Relaxed structures from a DFT study of interstitial O near the interface of amorphous Al2O3 on amorphous InGaZn4O7

They can include metastable forms and reference structures, such as a clean host or a free molecule. Learned potentials proposed many of the starting structures, and made any amorphous part.

A periodic cell (Al52Ga11In11O156Zn44), relaxed in HSE06:
274
Lattice="11 0 0 0 11 0 0 0 25.5228" pbc="T T T"
Al 3.658 1.374 0.011
Zn 3.413 4.459 0.081
Zn 0.57 1.357 0.217
O 8.515 7.711 0.168
Al 10.678 4.592 0.327
Zn 2.18 7.067 0.434
Zn 10.479 7.899 0.388
Zn 5.087 8.672 0.382
Ga 6.661 0.534 0.473
O 5.358 4.276 0.605
In 7.491 5.773 0.605
O 7.006 9.745 0.567
O 3.195 8.887 0.777
Zn 8.603 2.333 1.397
O 5.999 7.197 1.425
O 2.933 5.68 1.476
O 3.972 1.864 1.686
O 10.432 1.586 1.834
O 6.877 1.384 2.093
O 7.756 4.021 2.066
O 10.845 4.498 2.111
O 0.84 7.644 2.072
In 7.726 8.447 2.105
In 5.707 3.186 2.445
Zn 4.456 6.513 2.409
Zn 1.304 5.74 2.601
O 8.729 6.657 2.622
Zn 2.347 8.941 2.625
Zn 10.712 10.928 2.819
O 9.5 9.411 2.942
Ga 3.052 0.987 3.04
O 1.672 10.726 3.017
Zn 0.324 2.821 3.162
O 4.795 4.891 3.426
Zn 10.426 7.709 3.505
In 8.917 4.854 3.648
O 3.77 7.933 3.624
O 6.929 9.564 3.647
O 4.401 0.035 3.835
Zn 6.335 0.598 3.832
O 2.178 2.483 3.791
O 5.611 2.486 4.429
O 1.88 5.505 4.48
Zn 5.246 8.96 4.459
Ga 8.633 10 4.598
O 10.19 3.423 4.686
In 3.324 3.921 4.734
O 10.268 0.168 4.803
O 0.881 8.393 4.83
Zn 5.703 5.736 4.923
O 9.922 6.314 5.092
Zn 2.57 7.348 5.076
O 7.546 5.024 5.291
Zn 0.987 10.328 5.268
O 7.666 0.399 5.375
O 6.333 7.385 5.605
Zn 4.286 0.544 5.706
In 0.325 4.844 5.779
O 8.908 8.639 5.804
Ga 8.111 6.868 5.93
Zn 9.404 1.521 5.961
O 2.431 0.267 6.189
In 6.461 3.232 6.216
O 4.616 4.604 6.15
O 5.022 9.76 6.219
In 10.736 7.943 6.584
O 1.795 3.606 6.671
O 3.238 7.727 6.842
Zn 6.609 10.794 6.916
Zn 1.52 1.669 7.046
O 5.391 1.462 7.057
O 8.2 2.461 7.163
Zn 5.34 8.149 7.264
O 0.55 6.181 7.447
O 0.76 9.506 7.417
Zn 2.84 9.616 7.4
O 10.707 1.474 7.61
O 8.713 6.91 7.755
Zn 4.687 5.107 8.027
O 6.266 4.045 8.225
Zn 2.328 6.805 8.242
O 6.738 9.618 8.443
Ga 1.968 3.847 8.536
Zn 4.237 1.19 8.593
Zn 9.709 2.863 8.565
O 5.589 6.757 8.563
Zn 0.054 10.819 8.639
Zn 6.996 2.359 8.817
O 2.558 2.132 8.896
Zn 7.311 5.638 8.858
O 3.838 10.309 8.936
Zn 10.239 5.736 8.974
O 3.102 5.132 9.139
In 8.317 8.518 9.154
O 0.392 4.012 9.424
O 8.792 4.472 9.362
O 9.512 10.125 9.685
O 2.353 7.745 9.866
O 5.688 1.399 9.951
O 8.563 2.042 10.087
Zn 5.695 10.241 10.097
O 10.454 7.13 10.293
O 1.173 10.963 10.253
O 7.537 7.096 10.435
Zn 5.528 7.279 10.42
In 2.848 9.613 10.694
Ga 8.575 0.369 10.82
In 2.144 1.688 10.979
Ga 8.424 3.678 11.119
Ga 1.096 7.264 11.079
Zn 3.471 5.099 11.251
O 4.761 8.847 11.255
Ga 5.405 2.469 11.406
O 6.607 3.888 11.372
Zn 0.405 4.399 11.39
Zn 10.787 9.966 11.4
O 7.194 10.363 11.351
O 3.703 3.175 11.499
Zn 8.986 6.957 11.745
O 3.473 0.314 11.829
O 9.601 4.928 11.856
O 4.945 6.139 11.96
O 1.708 5.767 12.058
O 1.203 8.816 12.053
O 9.798 0.425 12.168
O 0.732 2.655 12.156
O 9.412 8.657 12.658
Zn 6.472 5.296 12.789
O 8.465 2.628 12.896
Zn 4.734 7.849 12.99
Zn 7.749 9.583 13.026
O 5.63 1.625 13.14
Ga 10.193 1.971 13.125
Al 4.114 0.531 13.426
O 8.003 6.236 13.617
Zn 0.027 8.584 13.7
Zn 9.669 5.279 13.805
O 3.007 7.535 13.882
Al 2.007 6.071 14.029
Ga 7.12 2.413 14.12
Zn 1.57 2.689 14.147
Zn 4.316 3.248 14.091
O 6.347 8.326 14.107
O 2.734 4.429 14.224
O 0.222 6.671 14.229
O 3.191 1.659 14.3
O 6.193 4.059 14.344
O 4.231 9.984 14.344
O 0.199 1.243 14.422
O 10.546 3.731 14.396
O 7.218 10.637 14.61
Al 2.86 8.918 14.948
O 1.246 9.628 14.85
Al 7.572 7.313 14.976
Al 5.797 9.759 15.255
Al 0.371 0.001 15.563
O 7.801 1.88 15.772
O 9.047 7.819 15.845
Al 8.13 0.173 15.985
O 4.351 5.69 15.994
O 1.821 6.007 15.974
O 9.718 10.416 15.961
Al 10.769 3.774 16.112
Al 2.963 4.444 16.131
Al 5.899 4.771 16.058
Al 0.188 6.708 16.051
O 4.599 3.243 16.166
O 6.819 6.368 16.23
O 1.502 3.255 16.255
O 5.341 0.155 16.556
O 10.11 5.416 16.589
O 3.188 8.403 16.59
O 6.371 8.892 16.698
O 7.399 4.15 16.98
Al 9.736 8.958 16.967
O 0.905 0.54 17.065
Al 4.849 1.775 17.108
O 0.335 8.183 17.067
O 9.852 2.874 17.243
Al 3.518 6.497 17.39
Al 1.628 1.996 17.522
Al 7.966 2.53 17.524
Al 8.556 5.354 17.541
O 7.743 10.998 17.727
Al 6.431 7.447 17.789
Al 1.925 8.642 17.827
O 3.291 1.516 17.926
O 3.067 4.739 17.905
Al 6.089 10.233 17.975
O 6.175 2.326 18.206
O 5.031 6.549 18.42
O 7.787 6.585 18.564
O 2.426 7.188 18.617
O 9.485 9.416 18.665
O 2.224 10.026 18.832
O 1.1 2.943 18.91
O 8.797 1.885 19.082
Al 10.203 3.06 19.095
O 9.177 4.563 19.097
O 5.996 8.807 19.075
Al 8.947 0.125 19.232
Al 3.335 0.328 19.238
O 5.091 0.111 19.318
Al 2.512 4.189 19.446
Al 5.734 3.094 19.712
O 3.931 3.11 20.045
O 6.457 4.683 20.055
O 1.153 5.279 20.069
Al 8.196 5.618 20.147
Al 5.2 5.929 20.063
O 0.744 8.401 20.141
Al 10.018 8.493 20.055
O 10.691 0.23 20.234
Al 2.05 6.951 20.326
Al 1.196 10.133 20.411
O 9.342 6.989 20.457
O 7.76 10.797 20.55
O 3.573 5.591 20.607
Al 5.058 8.64 20.567
O 2.457 0.418 20.781
Al 6.109 0.343 20.852
O 10.553 2.996 20.933
O 3.329 8.339 20.969
O 5.859 2.055 21.13
O 5.867 7.147 21.179
Al 0.612 4.314 21.401
Al 10.779 1.388 21.649
O 9.526 9.164 21.637
O 5.317 9.982 21.661
Al 4.171 2.63 21.793
O 2.244 3.72 22.02
O 8.404 5.542 22.02
O 1.856 6.643 22.125
Al 9.04 7.289 22.184
Al 8.408 10.45 22.214
O 0.947 10.085 22.348
O 9.295 1.043 22.512
Al 3.308 5.34 22.474
Al 2.357 0.316 22.581
O 4.739 4.096 22.675
Al 2.994 8.064 22.741
O 3.949 1.16 22.774
O 1.085 1.625 22.92
O 10.847 4.785 22.938
O 6.864 0.318 22.989
O 7.636 7.898 23.012
O 4.222 6.819 23.141
Al 5.979 7.193 23.072
O 7.719 3.313 23.203
Al 9.051 4.553 23.293
O 10.456 7.48 23.261
Al 10.622 9.301 23.359
Al 5.08 10.562 23.38
Al 7.987 1.609 23.538
O 3.267 9.841 23.465
Al 0.857 6.359 23.646
Al 6.182 4.144 23.672
Al 1.664 3.261 23.76
O 8.959 9.903 23.886
O 2.282 5.089 24.044
O 6.514 5.785 24.148
O 5.762 8.841 24.088
O 1.962 7.866 24.217
Al 7.682 8.871 24.551
O 3.057 2.787 24.762
Al 2.127 9.593 24.984
O 5.052 0.371 25.076
O 0.422 3.18 25.1
O 9.071 4.722 25.087
O 0.305 9.53 25.064
O 5.918 3.274 25.226
O 8.101 1.434 25.258
O 2.188 0.358 25.438
O 0.343 6.152 25.403

A periodic cell (Al52Ga11In11O156Zn44), relaxed in HSE06:
274
Lattice="11 0 0 0 11 0 0 0 25.5228" pbc="T T T"
Al 3.602 1.375 0.044
O 8.559 7.768 0.136
Zn 0.569 1.369 0.212
Zn 5.055 8.673 0.341
Al 10.653 4.585 0.35
Zn 2.225 7.023 0.417
Zn 10.512 7.896 0.372
Ga 6.593 0.475 0.467
In 7.481 5.862 0.515
O 6.996 9.712 0.561
O 6.235 4.072 0.764
O 3.177 8.867 0.764
O 5.942 7.244 1.333
O 3.035 5.605 1.399
Zn 8.623 2.091 1.567
O 3.975 1.893 1.696
O 10.494 1.477 1.865
O 6.778 1.182 2.131
O 10.901 4.46 2.124
O 0.93 7.579 2.099
In 7.744 8.359 2.092
Zn 4.54 6.434 2.381
O 8.382 6.357 2.416
In 5.817 3.063 2.613
Zn 1.41 5.652 2.574
Zn 2.462 8.905 2.64
O 7.921 3.438 2.701
Zn 10.778 10.818 2.82
O 9.566 9.264 2.965
Ga 3.085 0.967 3.052
O 1.728 10.661 3.076
Zn 0.341 2.776 3.189
O 4.919 4.851 3.431
Zn 10.668 7.737 3.605
O 3.848 7.853 3.622
In 8.967 4.82 3.719
O 7.005 9.408 3.688
Zn 6.357 0.338 3.794
O 2.198 2.446 3.808
O 4.423 10.943 3.792
O 1.996 5.469 4.455
Zn 5.271 8.89 4.517
O 5.301 2.446 4.606
Ga 8.702 9.947 4.618
O 10.306 0.118 4.796
O 10.305 3.38 4.789
In 3.435 3.846 4.75
Zn 5.769 5.767 4.932
O 10.005 6.323 4.932
O 1.019 8.404 4.911
Zn 2.677 7.286 5.1
O 7.676 0.355 5.317
Zn 1.101 10.375 5.256
O 7.611 5.067 5.402
Zn 4.4 0.669 5.651
O 6.379 7.412 5.659
In 0.431 4.868 5.755
O 8.996 8.613 5.848
Zn 9.476 1.59 5.88
Ga 8.153 6.877 5.987
O 2.539 0.349 6.169
O 4.667 4.681 6.17
O 5.028 9.806 6.221
In 6.463 3.269 6.257
In 10.832 8.011 6.646
O 1.889 3.635 6.689
O 3.319 7.733 6.857
Zn 6.658 10.798 6.913
Zn 1.56 1.707 7.022
O 8.216 2.442 7.113
O 5.497 1.459 7.155
Zn 5.415 8.191 7.312
Zn 2.975 9.665 7.328
O 0.596 6.21 7.415
O 0.866 9.585 7.414
O 10.748 1.513 7.582
O 8.776 6.906 7.787
Zn 4.721 5.133 8.047
Zn 2.394 6.828 8.249
O 6.282 4.035 8.271
O 6.772 9.583 8.419
Zn 9.692 2.87 8.516
Zn 4.248 1.192 8.614
Ga 2.009 3.862 8.553
O 5.63 6.765 8.592
Zn 0.103 10.871 8.629
Zn 6.977 2.302 8.789
O 2.589 2.149 8.928
Zn 7.332 5.632 8.889
O 3.885 10.307 8.945
Zn 10.265 5.744 8.959
O 3.137 5.152 9.164
In 8.357 8.519 9.198
O 8.823 4.467 9.349
O 0.424 4.053 9.415
O 9.556 10.144 9.657
O 2.352 7.762 9.869
O 5.693 1.383 9.991
O 8.557 2.038 10.056
Zn 5.706 10.236 10.087
O 10.456 7.148 10.28
O 1.194 10.99 10.259
Zn 5.551 7.289 10.443
O 7.555 7.088 10.454
In 2.859 9.627 10.684
Ga 8.594 0.369 10.792
In 2.157 1.71 11.002
Ga 8.429 3.676 11.096
Ga 1.093 7.282 11.078
Zn 3.472 5.121 11.256
O 4.766 8.856 11.262
O 7.244 10.303 11.293
Ga 5.418 2.485 11.413
O 6.616 3.905 11.366
Zn 0.407 4.414 11.379
Zn 10.811 9.999 11.395
O 3.719 3.198 11.55
O 3.473 0.322 11.834
O 9.6 4.932 11.85
Zn 9.002 6.958 11.758
O 4.946 6.151 11.973
O 1.702 5.786 12.059
O 1.205 8.833 12.052
O 9.796 0.439 12.157
O 0.727 2.673 12.157
O 9.416 8.664 12.657
Zn 6.479 5.307 12.782
O 8.452 2.631 12.88
Zn 4.721 7.86 12.994
Zn 7.753 9.589 13.015
O 5.633 1.626 13.141
Ga 10.183 1.986 13.12
Al 4.112 0.547 13.428
O 8 6.244 13.62
Zn 0.027 8.599 13.695
Zn 9.662 5.284 13.799
O 2.993 7.551 13.882
Zn 4.291 3.278 14.05
Al 1.991 6.089 14.028
Ga 7.108 2.429 14.11
O 6.341 8.338 14.098
Zn 1.556 2.696 14.154
O 2.705 4.446 14.225
O 0.207 6.681 14.226
O 3.184 1.678 14.295
O 6.172 4.071 14.332
O 4.22 9.995 14.338
O 0.19 1.246 14.41
O 10.517 3.729 14.394
O 7.21 10.648 14.594
Al 2.847 8.936 14.945
O 1.233 9.645 14.855
Al 7.559 7.324 14.971
Al 5.788 9.771 15.236
Al 0.348 0.013 15.563
O 7.782 1.896 15.763
O 9.025 7.831 15.848
Al 8.109 0.19 15.976
Al 5.871 4.785 16.045
O 4.328 5.709 15.984
O 1.805 6.033 15.979
Al 0.165 6.724 16.048
O 9.694 10.429 15.955
Al 10.74 3.789 16.108
Al 2.947 4.454 16.125
O 1.473 3.274 16.249
O 4.57 3.264 16.15
O 6.799 6.382 16.223
O 5.32 0.177 16.534
O 10.082 5.431 16.579
O 3.168 8.423 16.587
O 6.349 8.911 16.684
O 7.369 4.166 16.969
Al 9.708 8.974 16.966
O 0.863 0.564 17.068
Al 4.816 1.794 17.088
O 0.307 8.202 17.06
O 9.822 2.89 17.236
Al 3.478 6.516 17.372
Al 1.592 2.019 17.518
Al 7.934 2.547 17.513
Al 8.517 5.382 17.524
O 7.713 0.019 17.718
Al 6.396 7.468 17.778
Al 1.895 8.66 17.815
O 3.256 1.532 17.905
O 3.038 4.756 17.898
Al 6.056 10.255 17.954
O 6.139 2.347 18.191
O 4.993 6.575 18.407
O 7.75 6.608 18.558
O 2.389 7.207 18.606
O 9.449 9.439 18.662
O 2.182 10.044 18.82
O 1.063 2.967 18.905
O 8.758 1.909 19.074
Al 10.163 3.085 19.081
O 9.139 4.59 19.083
O 5.956 8.834 19.056
Al 8.909 0.149 19.225
Al 3.294 0.348 19.219
O 5.051 0.133 19.295
Al 2.471 4.215 19.438
Al 5.696 3.119 19.694
O 3.892 3.128 20.022
O 6.416 4.71 20.049
Al 5.157 5.957 20.048
O 1.103 5.308 20.051
Al 8.157 5.638 20.137
O 0.697 8.42 20.128
Al 9.972 8.52 20.058
O 10.641 0.255 20.242
Al 1.999 6.977 20.31
Al 1.152 10.153 20.4
O 9.29 7.017 20.459
Al 5.008 8.672 20.541
O 7.725 10.827 20.548
O 3.527 5.612 20.587
O 2.413 0.44 20.76
Al 6.069 0.367 20.823
O 10.497 3.027 20.919
O 3.281 8.364 20.956
O 5.824 2.077 21.11
O 5.824 7.185 21.157
Al 0.558 4.344 21.382
Al 10.709 1.425 21.644
O 9.497 9.199 21.642
O 5.275 10.012 21.637
Al 4.127 2.638 21.761
O 2.181 3.73 21.987
O 8.379 5.544 22.019
O 1.807 6.66 22.113
Al 9.004 7.301 22.186
Al 8.373 10.497 22.217
O 0.924 10.078 22.332
Al 3.251 5.36 22.444
O 9.222 1.12 22.525
Al 2.314 0.327 22.557
O 4.673 4.114 22.634
O 3.909 1.17 22.739
Al 2.944 8.086 22.728
O 1.028 1.623 22.899
O 10.809 4.787 22.938
O 6.82 0.341 23.004
Al 5.933 7.27 23.036
O 7.608 7.954 22.991
O 4.18 6.843 23.115
O 7.606 3.363 23.308
Al 9.004 4.567 23.316
O 10.421 7.489 23.262
Al 10.591 9.316 23.345
Al 5.035 10.594 23.357
O 3.221 9.861 23.462
Al 7.91 1.645 23.583
Al 0.824 6.362 23.648
Al 1.58 3.264 23.729
Al 6.082 4.251 23.651
O 8.945 9.959 23.882
O 2.247 5.081 24.016
O 6.489 5.877 24.083
O 5.723 8.893 24.052
O 1.935 7.859 24.22
Al 7.678 8.91 24.539
O 2.933 2.725 24.743
Al 2.101 9.586 24.991
O 5.001 0.409 25.055
O 0.342 3.169 25.077
O 9.058 4.752 25.099
O 0.284 9.532 25.052
O 5.339 3.728 25.223
O 7.983 1.487 25.314
O 0.344 6.141 25.416
O 2.164 0.327 25.51
Zn 3.436 4.404 25.505

A periodic cell (Al52Ga11In11O156Zn44, charge -1, net moment 1 μB), relaxed in HSE06:
274
Lattice="11 0 0 0 11 0 0 0 25.5228" pbc="T T T"
Zn 0.73 1.475 0.079
Zn 3.372 4.344 0.188
Al 10.529 4.666 0.313
Zn 2.317 6.908 0.25
O 8.57 7.696 0.26
Zn 5.069 8.827 0.339
Ga 6.587 0.511 0.409
O 5.405 4.3 0.401
Zn 10.529 7.878 0.49
O 7.06 9.732 0.542
O 3.142 8.829 0.742
In 7.388 5.764 0.827
O 5.896 7.268 1.331
Zn 8.646 2.215 1.389
O 3.941 1.785 1.498
O 2.892 5.646 1.518
O 10.515 1.56 1.78
O 6.831 1.308 2.061
O 7.757 3.857 2.086
O 10.719 4.552 2.13
In 7.699 8.461 2.102
O 0.765 7.632 2.176
In 5.67 3.117 2.255
Zn 4.435 6.528 2.359
Zn 1.244 5.748 2.572
Zn 2.341 8.875 2.551
O 8.261 6.513 2.675
Zn 10.676 10.886 2.69
Ga 3.069 0.978 2.887
O 9.507 9.35 2.957
O 1.669 10.691 2.961
Zn 0.323 2.818 3.108
O 4.882 4.885 3.3
In 8.905 4.784 3.631
O 3.763 7.924 3.616
O 6.932 9.583 3.65
O 2.2 2.472 3.692
Zn 10.517 7.787 3.67
O 4.354 0.03 3.797
Zn 6.287 0.605 3.807
O 5.505 2.517 4.351
O 1.922 5.485 4.446
Zn 5.252 8.944 4.423
In 3.425 3.89 4.585
Ga 8.634 10.027 4.586
O 10.27 0.183 4.735
O 10.22 3.388 4.694
Zn 5.787 5.716 4.808
O 9.933 6.325 4.985
O 0.94 8.449 4.953
Zn 1.076 10.417 4.996
Zn 2.602 7.319 5.082
O 7.66 0.437 5.341
O 7.584 4.984 5.321
O 6.36 7.366 5.567
Zn 4.22 0.501 5.671
In 0.365 4.852 5.732
O 8.947 8.651 5.779
Zn 9.414 1.56 5.908
Ga 8.143 6.865 5.879
O 4.625 4.645 6.061
O 2.368 0.211 6.198
In 6.421 3.218 6.17
O 5.045 9.755 6.177
O 1.769 3.581 6.672
In 10.749 8.008 6.663
O 3.252 7.717 6.856
Zn 6.593 10.822 6.882
O 5.333 1.462 6.998
Zn 1.492 1.66 7.027
O 8.17 2.448 7.144
Zn 5.319 8.133 7.207
O 0.544 6.178 7.411
Zn 2.765 9.592 7.431
O 10.68 1.454 7.604
O 8.736 6.929 7.721
O 0.789 9.364 7.732
Zn 4.669 5.14 7.941
O 6.233 4.051 8.184
Zn 2.303 6.818 8.254
O 6.744 9.676 8.435
Zn 9.687 2.861 8.541
Ga 1.959 3.839 8.519
O 5.603 6.768 8.534
Zn 4.225 1.192 8.568
Zn 0.043 10.844 8.679
Zn 6.988 2.384 8.798
Zn 7.299 5.637 8.814
O 2.543 2.123 8.894
O 3.828 10.311 8.924
Zn 10.242 5.733 8.951
O 3.108 5.123 9.101
In 8.3 8.537 9.113
O 8.778 4.482 9.341
O 0.387 4.018 9.421
O 9.485 10.134 9.71
O 5.678 1.425 9.927
O 2.434 7.691 9.918
O 8.555 2.058 10.088
Zn 5.691 10.262 10.091
O 10.482 7.108 10.288
O 1.168 10.985 10.294
O 7.542 7.117 10.408
Zn 5.523 7.292 10.395
In 2.843 9.619 10.684
Ga 8.556 0.385 10.829
In 2.155 1.705 10.987
Ga 8.422 3.695 11.111
Ga 1.115 7.258 11.083
Zn 3.477 5.124 11.215
O 4.768 8.861 11.245
Ga 5.405 2.484 11.396
O 6.608 3.904 11.371
Zn 0.403 4.414 11.384
Zn 10.773 9.971 11.406
O 7.16 10.414 11.383
O 3.706 3.197 11.486
Zn 8.992 6.97 11.716
O 3.498 0.324 11.813
O 9.595 4.943 11.853
O 4.952 6.156 11.948
O 1.198 8.819 12.041
O 1.716 5.766 12.077
O 9.783 0.435 12.178
O 0.729 2.67 12.152
O 9.406 8.662 12.652
Zn 6.475 5.314 12.792
O 8.469 2.654 12.909
Zn 4.736 7.869 12.981
Zn 7.744 9.596 13.03
O 5.635 1.648 13.138
Ga 10.194 1.984 13.118
Al 4.122 0.55 13.415
O 8.008 6.256 13.625
Zn 0.025 8.587 13.694
Zn 9.681 5.31 13.808
O 3.021 7.559 13.901
Al 2.027 6.09 14.044
Ga 7.123 2.429 14.132
Zn 1.567 2.726 14.148
Zn 4.323 3.258 14.104
O 6.344 8.34 14.111
O 2.755 4.453 14.246
O 3.182 1.683 14.265
O 6.192 4.077 14.349
O 0.244 6.693 14.257
O 4.233 10.013 14.347
O 0.195 1.275 14.426
O 10.578 3.772 14.395
O 7.225 10.642 14.626
O 1.24 9.65 14.818
Al 7.576 7.339 14.983
Al 2.858 8.952 14.96
Al 5.792 9.782 15.268
Al 0.378 0.018 15.548
O 7.787 1.891 15.79
O 9.034 7.87 15.862
Al 8.129 0.188 16.004
O 4.371 5.711 16.019
O 1.854 6.032 16.001
O 9.729 10.453 15.973
Al 10.786 3.795 16.115
Al 5.907 4.781 16.069
Al 0.226 6.733 16.084
O 4.608 3.247 16.184
Al 2.985 4.453 16.153
O 6.858 6.372 16.245
O 1.52 3.266 16.26
O 5.355 0.181 16.569
O 10.118 5.444 16.582
O 3.176 8.482 16.613
O 6.331 8.894 16.703
O 0.972 0.52 17.038
O 7.396 4.152 16.971
Al 9.751 8.994 16.981
O 0.352 8.224 17.082
Al 4.864 1.79 17.158
O 9.867 2.871 17.219
Al 3.513 6.515 17.412
Al 1.655 1.99 17.522
Al 7.972 2.553 17.549
Al 8.538 5.383 17.512
O 7.747 10.982 17.74
Al 6.44 7.465 17.807
O 3.085 4.754 17.924
Al 1.937 8.727 17.882
O 3.308 1.524 17.97
Al 6.085 10.245 17.991
O 6.183 2.339 18.264
O 5.034 6.579 18.441
O 7.781 6.58 18.582
O 2.415 7.228 18.614
O 9.521 9.442 18.683
O 1.114 2.941 18.897
O 2.219 10.098 18.934
O 9.176 4.554 19.037
O 8.826 1.883 19.069
Al 10.226 3.07 19.075
O 6.054 8.818 19.085
O 5.094 0.11 19.342
Al 8.951 0.13 19.261
Al 3.34 0.396 19.358
Al 2.543 4.191 19.471
Al 5.705 3.057 19.802
O 3.901 3.063 20.077
O 6.47 4.644 20.071
O 1.186 5.288 20.058
Al 8.24 5.589 20.134
Al 5.241 5.91 20.068
Al 10.053 8.502 20.067
O 0.779 8.447 20.213
O 10.688 0.258 20.319
Al 2.087 6.954 20.328
O 9.412 6.963 20.418
Al 1.212 10.188 20.541
O 3.624 5.55 20.607
Al 5.106 8.608 20.556
O 7.757 10.83 20.569
Al 6.101 0.332 20.891
O 10.543 3.048 20.89
O 3.395 8.281 20.928
O 2.513 0.447 20.952
O 5.751 2.007 21.219
O 5.945 7.128 21.172
Al 0.632 4.325 21.394
O 9.475 9.141 21.622
Al 10.689 1.482 21.686
O 5.332 9.946 21.654
Al 4.016 2.64 21.887
O 2.29 3.701 22.023
O 8.521 5.464 21.964
O 1.932 6.63 22.109
Al 9.126 7.239 22.152
Al 8.425 10.476 22.234
O 9.19 1.115 22.516
Al 3.332 5.319 22.51
O 0.929 10.109 22.464
Al 3.059 8.022 22.706
Al 2.256 0.384 22.831
O 4.64 4.048 22.82
O 0.951 1.723 22.942
O 6.835 0.254 23.029
O 0.147 4.752 23.001
O 3.848 1.253 23.066
O 4.289 6.787 23.136
Al 6.043 7.103 23.056
O 7.754 7.682 23.121
O 10.52 7.468 23.212
O 7.388 3.286 23.42
Al 10.632 9.264 23.425
O 3.347 9.721 23.403
Al 5.131 10.345 23.403
Al 8.191 4.838 23.528
Al 7.88 1.629 23.574
Al 0.878 6.334 23.617
Al 1.425 3.465 23.763
O 8.971 9.863 23.876
O 6.6 5.599 24.028
O 5.866 8.721 24.047
Al 5.815 3.92 24.117
O 2.374 5.174 24.122
O 1.97 7.846 24.158
Al 7.748 8.788 24.583
O 2.684 2.795 24.902
Al 2.129 9.519 24.913
O 2.189 0.326 24.999
O 5.449 2.34 24.959
Al 3.776 1.424 25.137
O 0.198 3.241 25.129
O 0.314 9.457 25.124
O 4.963 10.98 25.135
O 8.907 4.868 25.151
O 8.101 1.364 25.271
O 0.349 6.161 25.417
